Relaxed structures from a DFT study of the gas-phase reaction Hf(CH3O)(MeCp)2(CH3) + Si(OH)(NH2)3 → Hf(OSi(NH2)3)(CH3O)(MeCp)2 + CH4; second reactant: a molecular model of a silanol on nitride, surface modeled: silicon nitride

They can include metastable forms and fragments. Learned potentials proposed many of the starting structures.

A free molecule (13 C, 23 H, 1 Hf, 3 N, 2 O and 1 Si atoms, singlet), relaxed in ωB97X-D3(BJ):
43
pbc="F F F"
Hf 0.119 0.09 -0.644
C -0.996 3.465 -0.652
H -1.605 3.216 0.229
H -0.752 4.539 -0.614
H -1.607 3.286 -1.549
C 0.258 2.642 -0.676
C 0.933 2.164 -1.827
H 0.627 2.344 -2.858
C 2.101 1.46 -1.404
H 2.836 0.986 -2.054
C 2.127 1.478 0.005
H 2.856 0.982 0.645
C 0.98 2.188 0.456
H 0.677 2.331 1.493
C 0.529 -3.453 -0.348
H -0.35 -3.625 0.29
H 1.368 -3.179 0.307
H 0.77 -4.4 -0.859
C 0.25 -2.374 -1.351
C 1.216 -1.642 -2.094
H 2.297 -1.772 -2.025
C 0.53 -0.763 -2.978
H 0.993 -0.088 -3.696
C -0.853 -0.903 -2.743
H -1.649 -0.346 -3.238
C -1.022 -1.896 -1.735
H -1.971 -2.229 -1.314
C -3.099 0.459 -0.465
H -3.62 0.037 0.415
H -3.559 1.441 -0.688
H -3.304 -0.208 -1.324
O -1.738 0.593 -0.217
N 1.813 0.048 3.477
H 2.666 -0.465 3.629
H 1.945 1.045 3.508
Si 0.487 -0.652 2.647
N -0.811 0.456 2.888
H -1.199 0.626 3.802
H -1.498 0.55 2.153
N 0.413 -2.248 3.289
H 0.369 -2.39 4.286
H -0.108 -2.955 2.793
O 0.582 -0.84 1.039

The reactants' complex (14 C, 27 H, 1 Hf, 3 N, 2 O and 1 Si atoms, singlet), relaxed in ωB97X-D3(BJ):
48
pbc="F F F"
Hf 0.737 1.046 0.648
C 1.406 -0.999 1.365
H 2.084 -0.97 2.236
H 1.943 -1.544 0.568
H 0.529 -1.602 1.657
C 2.596 -0.075 -2.111
H 2.291 0.299 -3.099
H 1.908 -0.892 -1.837
H 3.605 -0.503 -2.207
C 2.583 1.032 -1.091
C 1.915 2.281 -1.196
H 1.325 2.615 -2.049
C 2.13 3.013 -0.002
H 1.755 4.013 0.213
C 2.937 2.218 0.853
H 3.297 2.496 1.843
C 3.215 1.003 0.179
H 3.813 0.181 0.568
C -2.725 1.825 0.608
H -2.531 2.433 -0.288
H -3.592 2.258 1.131
H -2.993 0.809 0.288
C -1.53 1.802 1.518
C -1.115 0.721 2.33
H -1.592 -0.259 2.358
C 0.034 1.125 3.07
H 0.58 0.509 3.783
C 0.343 2.449 2.703
H 1.163 3.051 3.091
C -0.602 2.86 1.717
H -0.649 3.838 1.238
C -0.757 0.318 -2.17
H -1.834 0.518 -2.321
H -0.537 -0.697 -2.543
H -0.186 1.042 -2.778
O -0.427 0.415 -0.814
N -0.174 -3.119 -1.115
H 0.499 -2.835 -0.418
H 0.168 -3.907 -1.645
Si -1.846 -3.068 -0.687
N -2.559 -4.219 0.362
H -2.519 -4.087 1.359
H -2.624 -5.191 0.106
N -2.637 -3.305 -2.189
H -3.636 -3.436 -2.215
H -2.291 -2.864 -3.025
O -2.042 -1.663 0.144
H -1.46 -0.932 -0.139
